Relaxed structures: Cmcm NiB(010) on Fm-3m TiN(100)

1 cell of NiB(010) on 1 of TiN(100), with [001] along [011]; the film is strained by +2.9% and +1.1% in the plane and −1.3% along its normal. The learned potential PET-MAD placed the film on the substrate, for up to three pairs of terminations. DFT then relaxed up to 6 Å on each side of the interface, with the rest of the substrate held and the rest of the film rigid, and the same atoms of each slab alone.

The interface (6 B, 6 N, 6 Ni and 6 Ti atoms), relaxed in r2SCAN+rVV10:
24
Lattice="2.9929 0 0 0 2.9929 0 0 0 35.84" pbc="T T F"
N 0.001 2.993 7.098
Ti 1.496 1.494 7.28
N 1.496 1.495 9.261
Ti 2.991 2.991 9.281
Ti 1.494 1.496 11.361
N 2.992 2.992 11.391
N 1.495 1.496 13.464
Ti 2.991 2.992 13.491
Ti 1.496 1.496 15.556
N 2.992 2.993 15.63
Ti 2.992 0 17.738
N 1.496 1.496 17.672
Ni 1.496 1.496 19.638
B 0 0 20.208
B 1.497 0 21.178
Ni 0.001 1.497 21.763
Ni 1.497 0 23.237
B 0.001 1.497 23.807
B 1.497 1.497 24.789
Ni 2.992 0 25.346
Ni 1.497 1.497 26.815
B 0.001 0.004 27.421
B 1.498 0.002 28.418
Ni 0 1.502 28.812

The strained slab of Cmcm NiB(010) alone (6 B and 6 Ni atoms), relaxed in r2SCAN+rVV10:
12
Lattice="2.9929 0 0 0 2.9929 0 0 0 22.4" pbc="T T F"
Ni 1.499 1.498 6.68
B 0.002 0.001 7.051
B 1.499 0.001 8.046
Ni 0.003 1.497 8.678
Ni 1.499 0.001 10.129
B 0.002 1.497 10.704
B 1.499 1.497 11.689
Ni 0.001 0 12.247
Ni 1.499 1.497 13.715
B 0.003 0.004 14.322
B 1.499 0.002 15.319
Ni 0.002 1.502 15.713
